Relaxed crystal structures

HC(NH2)2SnI3 (Amm2), relaxed in r2SCAN+rVV10:
{"group": "Amm2", "cell": {"a": 6.404, "b": 8.663, "c": 8.905}, "sites": [["Sn", "2a", 0, 0, 0], ["C", "2b", 0.5, 0, 0.4595], ["N", "4c", 0.3206, 0, 0.5286], ["H", "2b", 0.5, 0, 0.3374], ["H", "4c", 0.1886, 0, 0.4667], ["H", "4c", 0.3089, 0, 0.6421], ["I", "2b", 0.5, 0, -0.0283], ["I", "4d", 0, 0.2384, 0.2584]]}

CH3NH3SnI3 (R3m), relaxed in r2SCAN+rVV10:
{"group": "R3m", "cell": {"a": 8.649, "c": 11.195}, "sites": [["Sn", "3a", 0, 0, 0], ["I", "9b", -0.1667, 0.1667, 0.1492], ["N", "3a", 0, 0, 0.5757], ["C", "3a", 0, 0, 0.4427], ["H", "9b", 0.0634, -0.0634, 0.6111], ["H", "9b", -0.0688, 0.0688, 0.4118]]}

HC(NH2)2SnBr3 (Amm2), relaxed in r2SCAN+rVV10:
{"group": "Amm2", "cell": {"a": 6.086, "b": 8.153, "c": 8.394}, "sites": [["Sn", "2a", 0, 0, 0], ["C", "2b", 0.5, 0, 0.4485], ["N", "4c", 0.3116, 0, 0.5221], ["H", "2b", 0.5, 0, 0.319], ["H", "4c", 0.1739, 0, 0.4556], ["H", "4c", 0.2998, 0, 0.6424], ["Br", "2b", 0.5, 0, -0.0374], ["Br", "4d", 0, 0.2308, 0.2459]]}

SnC2SbH7 (R3m), relaxed in r2SCAN+rVV10:
{"group": "R3m", "cell": {"a": 4.326, "c": 29.336}, "sites": [["Sn", "3a", 0, 0, 0], ["Sb", "3a", 0, 0, -0.3778], ["C", "3a", 0, 0, 0.074], ["H", "9b", 0.1369, -0.1369, 0.0865], ["C", "3a", 0, 0, -0.16], ["H", "3a", 0, 0, -0.1971], ["H", "9b", 0.1368, -0.1368, -0.1476]]}
